Relaxed surfaces of TaCuS2 (P-3m1)

Miller indices refer to the conventional cell with roughly a = 3.4 Å, c = 13.4 Å. A slab's termination, or an adsorbate's site, needn't be the most stable one. Unless it was free, the lattice is the bulk crystal's, which may come from another functional.

A (0001) slab (2 Cu, 4 S and 2 Ta atoms), relaxed in r2SCAN:
8
Lattice="3.3222 0 0 -1.6611 2.8771 0 0 0 25.7792" pbc="T T F"
S 1.661 0.959 7.45
Ta 0 1.918 8.99
S 1.661 0.959 10.578
Cu 0 1.918 12.044
Cu 1.661 0.959 13.735
S 0 1.918 15.202
Ta 1.661 0.959 16.789
S 0 1.918 18.329

A (0001) slab with O added as an adsorbate (8 Cu, 1 O, 16 S and 8 Ta atoms), relaxed in r2SCAN with the first 16 atoms held:
33
Lattice="6.6444 0 0 -3.3222 5.7542 0 0 0 25.7792" pbc="T T F"
S 1.661 0.959 6.2
S 4.983 0.959 6.2
S 0 3.836 6.2
S 3.322 3.836 6.2
Ta 0 1.918 7.74
Ta 3.322 1.918 7.74
Ta -1.661 4.795 7.74
Ta 1.661 4.795 7.74
S 1.661 0.959 9.328
S 4.983 0.959 9.328
S 0 3.836 9.328
S 3.322 3.836 9.328
Cu 0 1.918 10.794
Cu 3.322 1.918 10.794
Cu -1.661 4.795 10.794
Cu 1.661 4.795 10.794
Cu 1.527 1.036 12.511
Cu 5.122 1.038 12.512
Cu 0.001 3.676 12.512
Cu 3.326 3.834 12.459
S 3.326 1.915 13.905
S -1.657 4.794 13.905
S 1.663 4.794 13.904
S 0.004 1.916 14.119
Ta 3.325 3.835 15.498
Ta 1.723 0.923 15.554
Ta 4.931 0.925 15.554
Ta 0.003 3.899 15.554
S 0.005 1.915 17.045
S 3.327 1.937 17.092
S -1.676 4.782 17.092
S 1.682 4.783 17.092
O 0.005 1.915 18.524

A (0001) slab with O added as an adsorbate (8 Cu, 1 O, 16 S and 8 Ta atoms), relaxed in r2SCAN with the first 16 atoms held:
33
Lattice="6.6444 0 0 -3.3222 5.7542 0 0 0 25.7792" pbc="T T F"
S 1.661 0.959 6.2
S 4.983 0.959 6.2
S 0 3.836 6.2
S 3.322 3.836 6.2
Ta 0 1.918 7.74
Ta 3.322 1.918 7.74
Ta -1.661 4.795 7.74
Ta 1.661 4.795 7.74
S 1.661 0.959 9.328
S 4.983 0.959 9.328
S 0 3.836 9.328
S 3.322 3.836 9.328
Cu 0 1.918 10.794
Cu 3.322 1.918 10.794
Cu -1.661 4.795 10.794
Cu 1.661 4.795 10.794
Cu 0 3.836 12.371
Cu 1.751 1.011 12.497
Cu 4.893 1.011 12.497
Cu 3.322 3.732 12.497
S 0 1.997 13.728
S -1.593 4.756 13.728
S 1.593 4.756 13.728
S 3.322 1.918 14.014
O 0 0 15.364
Ta 0 3.836 15.466
Ta 1.705 0.984 15.563
Ta 4.939 0.984 15.563
Ta 3.322 3.786 15.563
S 0 2.023 17.084
S -1.57 4.743 17.084
S 1.57 4.743 17.084
S 3.322 1.918 17.167

A (0001) slab with OH added as an adsorbate (8 Cu, 1 H, 1 O, 16 S and 8 Ta atoms), relaxed in r2SCAN with the first 16 atoms held:
34
Lattice="6.6444 0 0 -3.3222 5.7542 0 0 0 25.7792" pbc="T T F"
S 1.661 0.959 6.2
S 4.983 0.959 6.2
S 0 3.836 6.2
S 3.322 3.836 6.2
Ta 0 1.918 7.74
Ta 3.322 1.918 7.74
Ta -1.661 4.795 7.74
Ta 1.661 4.795 7.74
S 1.661 0.959 9.328
S 4.983 0.959 9.328
S 0 3.836 9.328
S 3.322 3.836 9.328
Cu 0 1.918 10.794
Cu 3.322 1.918 10.794
Cu -1.661 4.795 10.794
Cu 1.661 4.795 10.794
Cu 3.324 3.836 12.54
Cu 5.826 0.536 12.578
Cu 1.605 1.901 12.583
Cu -0.782 3.32 12.583
S 3.313 1.935 14.216
S -1.669 4.788 14.208
S 1.674 4.811 14.219
S -0.006 1.918 14.36
Ta 1.728 0.925 15.842
Ta 3.32 3.842 15.811
Ta -0.007 3.92 15.832
Ta 4.911 0.927 15.857
S 0.001 1.934 17.258
S 3.312 1.945 17.403
S -1.678 4.789 17.394
S 1.673 4.783 17.404
O -0.028 1.966 18.902
H 0.5 2.737 19.169

A (0001) slab (8 Cu, 16 S and 8 Ta atoms), relaxed in r2SCAN with the first 16 atoms held:
32
Lattice="6.6444 0 0 -3.3222 5.7542 0 0 0 25.7792" pbc="T T F"
S 1.661 0.959 6.2
S 4.983 0.959 6.2
S 0 3.836 6.2
S 3.322 3.836 6.2
Ta 0 1.918 7.74
Ta 3.322 1.918 7.74
Ta -1.661 4.795 7.74
Ta 1.661 4.795 7.74
S 1.661 0.959 9.328
S 4.983 0.959 9.328
S 0 3.836 9.328
S 3.322 3.836 9.328
Cu 0 1.918 10.794
Cu 3.322 1.918 10.794
Cu -1.661 4.795 10.794
Cu 1.661 4.795 10.794
Cu 5.775 0.542 12.575
Cu 1.628 1.855 12.575
Cu -0.755 3.359 12.575
Cu 3.325 3.836 12.575
S 3.312 1.92 14.198
S -1.655 4.784 14.198
S 1.67 4.805 14.199
S 0.001 1.918 14.284
Ta 1.683 0.947 15.814
Ta 4.964 0.948 15.814
Ta 3.324 3.836 15.782
Ta 0.001 3.86 15.814
S 0.002 1.918 17.343
S 3.323 1.928 17.344
S -1.667 4.791 17.344
S 1.671 4.791 17.344
